Relaxed structures: Fm-3m Ca(111) on Immm Sr2PdO3(001)

2 cells of Ca(111) on 2 of Sr2PdO3(001), with [10-1] along [010]; the film is strained by +3.4% and +1.6% in the plane and −0.7% along its normal. The learned potential PET-MAD placed the film on the substrate, for up to three pairs of terminations. DFT then relaxed up to 6 Å on each side of the interface, with the rest of the substrate held and the rest of the film rigid, and the same atoms of each slab alone.

The interface (Ca8O24Pd8Sr16), relaxed in r2SCAN+rVV10:
56
Lattice="0 3.9924 0 -7.0367 0 0 0 0 48" pbc="T T F"
O -5.276 1.996 6.59
O -1.757 1.996 6.59
Sr -3.522 3.991 6.729
Sr -0.003 3.991 6.729
O -5.284 3.991 8.546
O -1.766 3.991 8.546
Pd -5.275 1.994 8.629
Pd -1.757 1.994 8.629
Sr -3.521 3.992 10.492
Sr -0.003 3.992 10.492
O -5.276 1.995 10.677
O -1.758 1.995 10.677
O -3.518 0 12.956
O 0 0 12.956
Sr -5.277 1.996 13.126
Sr -1.759 1.996 13.126
Pd -3.518 0 15.005
Pd 0 0 15.005
O -3.518 1.996 15.005
O 0 1.996 15.005
Sr -5.277 1.996 16.884
Sr -1.759 1.996 16.884
O -3.518 0 17.054
O 0 0 17.054
O -5.277 1.996 19.346
O -1.759 1.996 19.346
Sr -3.518 0 19.515
Sr 0 0 19.515
O -5.277 0 21.395
O -1.759 0 21.395
Pd -5.277 1.996 21.395
Pd -1.759 1.996 21.395
Sr -3.518 0 23.274
Sr 0 0 23.274
O -5.277 1.996 23.444
O -1.759 1.996 23.444
O -7.034 0 25.734
O -3.518 0 25.734
Sr -5.275 1.996 25.891
Sr -1.757 1.996 25.891
Pd -7.032 0.001 27.811
Pd -3.519 0 27.811
O -3.509 1.996 27.813
O 0 1.997 27.813
Sr -5.274 1.997 29.541
Sr -1.756 1.998 29.543
O -7.032 0.002 30.01
O -3.517 3.991 30.01
Ca -7.031 0.011 32.172
Ca -3.514 3.983 32.172
Ca -5.255 1.28 35.208
Ca -1.737 2.701 35.204
Ca -2.995 0.992 38.357
Ca -6.513 2.988 38.357
Ca -0.694 0.994 41.445
Ca -4.213 2.99 41.445

The strained slab of Fm-3m Ca(111) alone (Ca8), relaxed in r2SCAN+rVV10:
8
Lattice="0 3.9924 0 -7.0367 0 0 0 0 22.4" pbc="T T F"
Ca -0.568 0.978 6.53
Ca -4.088 2.978 6.524
Ca -5.299 0.986 9.62
Ca -1.783 2.982 9.62
Ca -2.993 0.989 12.787
Ca -6.512 2.986 12.787
Ca -0.693 0.991 15.876
Ca -4.211 2.987 15.876
